Relaxed crystal structures

CuScO2 (P63/mmc), relaxed in HSE06:
{"group": "P6_3/mmc", "cell": {"a": 3.223, "c": 11.368}, "sites": [["Cu", "2c", "1/3", "2/3", 0.25], ["Sc", "2a", 0, 0, 0], ["O", "4f", "1/3", "2/3", 0.0889]]}

CuAuSc2O4 (R-3m), relaxed in HSE06:
{"group": "R-3m", "cell": {"a": 3.236, "c": 35.216}, "sites": [["Cu", "3a", 0, 0, 0], ["Au", "3b", 0, 0, 0.5], ["Sc", "6c", 0, 0, 0.2527], ["O", "6c", 0, 0, 0.052], ["O", "6c", 0, 0, 0.4421]]}

AgAuSc2O4 (R-3m), relaxed in HSE06:
{"group": "R-3m", "cell": {"a": 3.232, "c": 36.71}, "sites": [["Ag", "3a", 0, 0, 0], ["Au", "3b", 0, 0, 0.5], ["Sc", "6c", 0, 0, 0.2492], ["O", "6c", 0, 0, 0.0565], ["O", "6c", 0, 0, 0.4445]]}

Cu4AuSc5O10 (R-3m), relaxed in HSE06:
{"group": "R-3m", "cell": {"a": 3.227, "c": 86.38}, "sites": [["Au", "3a", 0, 0, 0], ["Cu", "6c", 0, 0, 0.4014], ["Cu", "6c", 0, 0, 0.1995], ["Sc", "6c", 0, 0, 0.2982], ["Sc", "6c", 0, 0, 0.1009], ["Sc", "3b", 0, 0, 0.5], ["O", "6c", 0, 0, 0.0236], ["O", "6c", 0, 0, 0.4226], ["O", "6c", 0, 0, 0.3802], ["O", "6c", 0, 0, 0.2208], ["O", "6c", 0, 0, 0.1783]]}

Pb2ScTaO6 (R3), relaxed in HSE06:
{"group": "R3", "cell": {"a": 5.758, "c": 14.269}, "sites": [["Pb", "3a", 0, 0, 0.2735], ["Pb", "3a", 0, 0, 0.7699], ["Sc", "3a", 0, 0, 0.0015], ["Ta", "3a", 0, 0, 0.499], ["O", "9b", 0.2022, 0.3552, 0.0717], ["O", "9b", 0.8142, 0.6679, 0.9006]]}

Cu4AuSc5O10 (P63/mmc), relaxed in HSE06:
{"group": "P6_3/mmc", "cell": {"a": 3.231, "c": 57.57}, "sites": [["Au", "2c", "1/3", "2/3", 0.25], ["Cu", "4f", "1/3", "2/3", 0.6479], ["Cu", "4f", "1/3", "2/3", 0.0493], ["Sc", "2a", 0, 0, 0], ["Sc", "4e", 0, 0, 0.1973], ["Sc", "4e", 0, 0, 0.0986], ["O", "4f", "1/3", "2/3", 0.2145], ["O", "4f", "1/3", "2/3", 0.6797], ["O", "4f", "1/3", "2/3", 0.6161], ["O", "4f", "1/3", "2/3", 0.0811], ["O", "4f", "1/3", "2/3", 0.0175]]}

Cu4AuSc5O10 (C2/m), relaxed in HSE06:
{"group": "C2/m", "cell": {"a": 27.925, "b": 3.229, "c": 9.421, "beta": 142.29}, "sites": [["Au", "2a", 0, 0, 0], ["Cu", "4i", 0.1986, 0, 0.0012], ["Cu", "4i", 0.4026, 0, 0.0019], ["Sc", "2c", 0, 0, 0.5], ["Sc", "4i", 0.2024, 0, 0.5066], ["Sc", "4i", 0.6035, 0, 0.5153], ["O", "4i", 0.0918, 0, 0.3464], ["O", "4i", 0.2839, 0, 0.3176], ["O", "4i", 0.4876, 0, 0.3254], ["O", "4i", 0.685, 0, 0.3218], ["O", "4i", 0.8854, 0, 0.3157]]}

Cu4AuSc5O10 (P-1), relaxed in HSE06:
{"group": "P-1", "cell": {"a": 5.587, "b": 8.535, "c": 6.858, "alpha": 57.83, "beta": 105.72, "gamma": 109.11}, "sites": [["Au", "1a", 0, 0, 0], ["Cu", "2i", 0.1994, 0.3949, -0.0022], ["Cu", "2i", 0.407, 0.8068, 0.0015], ["Sc", "1b", 0, 0, 0.5], ["Sc", "2i", 0.2007, 0.4079, 0.4871], ["Sc", "2i", 0.4053, 0.7963, 0.5109], ["O", "2i", 0.0464, 0.8601, 0.3442], ["O", "2i", 0.2408, 0.2716, 0.3167], ["O", "2i", 0.4484, 0.6737, 0.3242], ["O", "2i", 0.6401, 0.0678, 0.3208], ["O", "2i", 0.841, 0.4752, 0.321]]}
